Relaxed surfaces of PdSe (P42/mbc)

Miller indices refer to the conventional cell with roughly a = 11.6 Å, c = 7.0 Å. A slab's termination, or an adsorbate's site, needn't be the most stable one. Unless it was free, the lattice is the bulk crystal's, which may come from another functional.

A (100) slab with CO added as an adsorbate (1 C, 1 O, 24 Pd and 24 Se atoms), relaxed in r2SCAN with the first 24 atoms held:
50
Lattice="7.0563 0 0 0 11.6881 0 0 0 24.921" pbc="T T F"
Se 1.673 7.372 6.256
Se 5.383 7.372 6.256
Pd 0 9.277 6.44
Se 1.636 2.535 6.675
Se 5.42 2.535 6.675
Pd 3.528 8.855 6.962
Pd 3.528 1.009 7.127
Pd 1.481 4.93 7.068
Pd 5.575 4.93 7.068
Se 1.909 10.639 7.388
Se 5.147 10.639 7.388
Pd 0 7.171 8.128
Pd 0 1.893 8.431
Se 1.961 4.564 9.356
Se 5.095 4.564 9.356
Pd 3.528 2.656 9.573
Pd 3.528 6.396 9.695
Se 1.601 7.938 9.836
Se 5.455 7.938 9.836
Pd 1.684 10.409 9.843
Pd 5.372 10.409 9.843
Se 1.696 1.152 10.091
Se 5.36 1.152 10.091
Pd 0 4.352 10.808
Pd 0.007 7.348 11.625
Se 1.674 10.533 12.327
Se 5.309 10.529 12.318
Pd 1.683 1.276 12.572
Pd 5.379 1.286 12.569
Se 1.598 3.744 12.583
Se 5.448 3.766 12.578
Pd 3.506 5.291 12.731
Pd 3.485 9.013 12.873
Se 5.065 7.126 13.043
Se 1.902 7.097 13.21
Pd 7.019 9.833 13.963
Pd 0.004 4.485 14.299
Se 1.939 1.082 15.019
Se 5.184 1.059 15.024
Pd 5.585 6.759 15.322
Pd 3.54 10.752 15.305
Pd 3.574 2.855 15.423
Pd 1.513 6.935 15.66
Se 5.391 9.155 15.73
Se 1.557 9.428 15.798
Pd 0.007 2.402 16.001
Se 1.701 4.279 16.117
Se 5.407 4.329 16.177
C 1.327 6.938 17.56
O 1.189 6.981 18.684

A (100) slab with CO added as an adsorbate (1 C, 1 O, 24 Pd and 24 Se atoms), relaxed in r2SCAN with the first 24 atoms held:
50
Lattice="7.0563 0 0 0 11.6881 0 0 0 24.921" pbc="T T F"
Se 1.673 7.372 6.256
Se 5.383 7.372 6.256
Pd 0 9.277 6.44
Se 1.636 2.535 6.675
Se 5.42 2.535 6.675
Pd 3.528 8.855 6.962
Pd 3.528 1.009 7.127
Pd 1.481 4.93 7.068
Pd 5.575 4.93 7.068
Se 1.909 10.639 7.388
Se 5.147 10.639 7.388
Pd 0 7.171 8.128
Pd 0 1.893 8.431
Se 1.961 4.564 9.356
Se 5.095 4.564 9.356
Pd 3.528 2.656 9.573
Pd 3.528 6.396 9.695
Se 1.601 7.938 9.836
Se 5.455 7.938 9.836
Pd 1.684 10.409 9.843
Pd 5.372 10.409 9.843
Se 1.696 1.152 10.091
Se 5.36 1.152 10.091
Pd 0 4.352 10.808
Pd 0.002 7.362 11.626
Se 1.708 10.533 12.321
Se 5.341 10.534 12.319
Pd 1.676 1.285 12.566
Pd 5.375 1.285 12.566
Se 1.599 3.76 12.577
Se 5.455 3.759 12.575
Pd 3.528 5.298 12.645
Pd 3.526 9.006 12.847
Se 1.97 7.104 13.142
Se 5.086 7.106 13.14
Pd 7.05 9.847 13.959
Pd 7.054 4.513 14.299
Se 1.886 1.072 15.017
Se 5.158 1.069 15.016
Pd 3.519 10.766 15.308
Pd 3.522 2.845 15.389
Pd 1.326 6.864 15.509
Pd 5.71 6.86 15.52
Se 1.59 9.321 15.778
Se 5.444 9.314 15.771
Pd 7.049 2.425 16.004
Se 1.689 4.297 16.135
Se 5.354 4.301 16.132
C 0.008 6.873 17.12
O 7.048 6.94 18.265

A (100) slab with CO added as an adsorbate (1 C, 1 O, 24 Pd and 24 Se atoms), relaxed in r2SCAN with the first 24 atoms held:
50
Lattice="7.0563 0 0 0 11.6881 0 0 0 24.921" pbc="T T F"
Se 1.673 7.372 6.256
Se 5.383 7.372 6.256
Pd 0 9.277 6.44
Se 1.636 2.535 6.675
Se 5.42 2.535 6.675
Pd 3.528 8.855 6.962
Pd 3.528 1.009 7.127
Pd 1.481 4.93 7.068
Pd 5.575 4.93 7.068
Se 1.909 10.639 7.388
Se 5.147 10.639 7.388
Pd 0 7.171 8.128
Pd 0 1.893 8.431
Se 1.961 4.564 9.356
Se 5.095 4.564 9.356
Pd 3.528 2.656 9.573
Pd 3.528 6.396 9.695
Se 1.601 7.938 9.836
Se 5.455 7.938 9.836
Pd 1.684 10.409 9.843
Pd 5.372 10.409 9.843
Se 1.696 1.152 10.091
Se 5.36 1.152 10.091
Pd 0 4.352 10.808
Pd 0 7.336 11.607
Se 1.709 10.534 12.333
Se 5.347 10.534 12.333
Pd 1.704 1.287 12.568
Pd 5.352 1.287 12.568
Se 1.585 3.745 12.605
Se 5.47 3.745 12.604
Pd 3.528 5.266 12.738
Pd 3.528 9.014 12.87
Se 1.957 7.101 13.073
Se 5.098 7.101 13.073
Pd -0.001 9.831 13.98
Pd 7.054 4.411 14.384
Se 1.934 1.124 15.015
Se 5.116 1.126 15.015
Pd 3.527 10.786 15.303
Pd 1.428 6.851 15.371
Pd 5.618 6.852 15.372
Pd 3.524 2.944 15.457
Se 1.622 9.263 15.764
Se 5.433 9.265 15.765
Se 1.696 4.452 16.166
Se 5.352 4.455 16.162
Pd 7.052 2.46 16.271
C 7.048 1.621 18.077
O 7.038 1.123 19.096

A (100) slab (24 Pd and 24 Se atoms), relaxed in r2SCAN with the first 24 atoms held:
48
Lattice="7.0563 0 0 0 11.6881 0 0 0 24.921" pbc="T T F"
Se 1.673 7.372 6.256
Se 5.383 7.372 6.256
Pd 0 9.277 6.44
Se 1.636 2.535 6.675
Se 5.42 2.535 6.675
Pd 3.528 8.855 6.962
Pd 3.528 1.009 7.127
Pd 1.481 4.93 7.068
Pd 5.575 4.93 7.068
Se 1.909 10.639 7.388
Se 5.147 10.639 7.388
Pd 0 7.171 8.128
Pd 0 1.893 8.431
Se 1.961 4.564 9.356
Se 5.095 4.564 9.356
Pd 3.528 2.656 9.573
Pd 3.528 6.396 9.695
Se 1.601 7.938 9.836
Se 5.455 7.938 9.836
Pd 1.684 10.409 9.843
Pd 5.372 10.409 9.843
Se 1.696 1.152 10.091
Se 5.36 1.152 10.091
Pd 0 4.352 10.808
Pd 0 7.335 11.613
Se 1.698 10.539 12.33
Se 5.365 10.539 12.331
Pd 1.68 1.283 12.577
Pd 5.381 1.283 12.578
Se 1.603 3.752 12.584
Se 5.457 3.753 12.587
Pd 3.529 5.293 12.725
Pd 3.531 9.037 12.849
Se 1.962 7.127 13.064
Se 5.098 7.126 13.07
Pd 0.005 9.801 13.991
Pd 0.003 4.518 14.295
Se 1.913 1.054 15.031
Se 5.151 1.054 15.033
Pd 3.535 10.683 15.289
Pd 1.477 6.766 15.35
Pd 5.595 6.769 15.357
Pd 3.532 2.841 15.456
Se 1.642 9.159 15.744
Se 5.429 9.163 15.747
Pd 0.004 2.413 15.981
Se 1.677 4.323 16.161
Se 5.388 4.322 16.162

A (100) slab (24 Pd and 24 Se atoms), relaxed in HSE06+D4 with the first 24 atoms held:
48
Lattice="7.0563 0 0 0 11.6881 0 0 0 24.921" pbc="T T F"
Se 1.673 7.372 6.256
Se 5.383 7.372 6.256
Pd 0 9.277 6.44
Se 1.636 2.535 6.675
Se 5.42 2.535 6.675
Pd 3.528 8.855 6.962
Pd 3.528 1.009 7.127
Pd 1.481 4.93 7.068
Pd 5.575 4.93 7.068
Se 1.909 10.639 7.388
Se 5.147 10.639 7.388
Pd 0 7.171 8.128
Pd 0 1.893 8.431
Se 1.961 4.564 9.356
Se 5.095 4.564 9.356
Pd 3.528 2.656 9.573
Pd 3.528 6.396 9.695
Se 1.601 7.938 9.836
Se 5.455 7.938 9.836
Pd 1.684 10.409 9.843
Pd 5.372 10.409 9.843
Se 1.696 1.152 10.091
Se 5.36 1.152 10.091
Pd 0 4.352 10.808
Pd 0 7.495 11.639
Se 1.716 10.592 12.293
Se 5.34 10.592 12.293
Pd 1.72 1.32 12.537
Pd 5.336 1.32 12.537
Se 1.615 3.79 12.559
Se 5.441 3.79 12.559
Pd 3.528 5.336 12.749
Pd 3.528 9.064 12.765
Se 1.988 7.195 13.046
Se 5.069 7.195 13.046
Pd 0 9.93 13.918
Pd 0 4.557 14.217
Se 1.919 1.122 14.971
Se 5.137 1.122 14.971
Pd 1.558 6.851 15.314
Pd 5.498 6.851 15.314
Pd 3.528 10.804 15.284
Pd 3.528 2.891 15.375
Se 1.633 9.24 15.629
Se 5.424 9.24 15.629
Pd 0 2.462 15.895
Se 1.664 4.361 16.054
Se 5.392 4.361 16.054
